Relaxed point defects in In2O3 (Ia-3)

Each is one defect in a periodic cell, named by the atoms that it adds and removes. Nearby atoms may have rearranged, and its site needn't be the most stable one. Unless it was free, the lattice is the bulk crystal's, which may come from another functional.

O in place of one In atom (In31O49, charge +2, atomic moments summing to 2.6 μB), loosely relaxed in r2SCAN:
80
Lattice="0 0 -10.1581 0 10.1581 0 10.1581 0 0" pbc="T T T"
In 2.545 9.721 -10.15
In 0.004 7.585 -9.855
In 5.053 2.597 -9.848
O 3.44 1.288 -9.191
O 1.543 6.259 -9.062
O 8.575 8.921 -9.06
O 8.922 1.55 -8.969
O 6.633 3.787 -9.027
O 6.201 6.605 -8.97
O 3.876 8.491 -9.011
O 1.099 3.482 -8.939
O 3.863 3.965 -8.6
O 8.958 6.139 -8.629
O 1.155 9.032 -8.59
O 6.249 0.857 -8.375
In 7.674 7.537 -7.673
In 2.525 7.604 -7.659
In 9.784 -0.001 -7.621
In 2.526 2.555 -7.583
In 7.675 2.619 -7.568
In 0.347 5.078 -7.621
In 5.389 5.078 -7.62
O 5.444 10.155 -7.622
O 6.242 9.29 -6.858
O 1.155 1.126 -6.655
O 8.958 4.017 -6.613
O 3.864 6.193 -6.642
O 6.201 3.55 -6.271
O 1.097 6.673 -6.304
O 8.922 8.606 -6.274
O 8.575 1.235 -6.182
O 3.874 1.673 -6.228
O 1.544 3.899 -6.179
O 6.634 6.369 -6.212
O 3.428 8.865 -6.042
In 0.004 2.572 -5.388
In 5.052 7.561 -5.393
In 2.545 0.441 -5.094
In 7.603 4.765 -5.054
In 2.516 5.419 -5.072
In 7.703 9.904 -4.979
In 10.151 7.621 -4.767
In 5.071 2.562 -4.733
O 3.496 3.892 -3.958
O 8.585 6.293 -3.988
O 6.229 8.63 -4.019
O 1.621 8.962 -4.041
O 6.65 1.222 -3.892
O 1.111 1.579 -3.851
O 9.035 3.521 -3.86
O 3.962 6.642 -3.868
O 3.889 1.134 -3.489
O 6.273 3.965 -3.497
O 1.187 6.207 -3.525
O 9.009 9.045 -3.493
In 2.538 7.602 -2.552
In 7.62 7.594 -2.578
In 0.398 0 -2.542
In 2.539 2.554 -2.53
In 7.618 2.562 -2.505
In 4.725 5.079 -2.543
In 9.828 5.078 -2.543
In 5.402 10.157 -2.541
O 9.007 1.112 -1.591
O 1.187 3.95 -1.56
O 6.274 6.191 -1.586
O 3.888 9.023 -1.593
O 3.963 3.516 -1.215
O 9.036 6.636 -1.224
O 1.11 8.578 -1.235
O 6.652 8.934 -1.191
O 6.228 1.525 -1.062
O 8.587 3.863 -1.097
O 3.498 6.265 -1.125
O 1.618 1.193 -1.047
In 10.152 2.534 -0.318
In 5.071 7.595 -0.349
In 7.704 0.253 -0.105
In 2.516 4.738 -0.012
In 7.605 5.39 -0.03
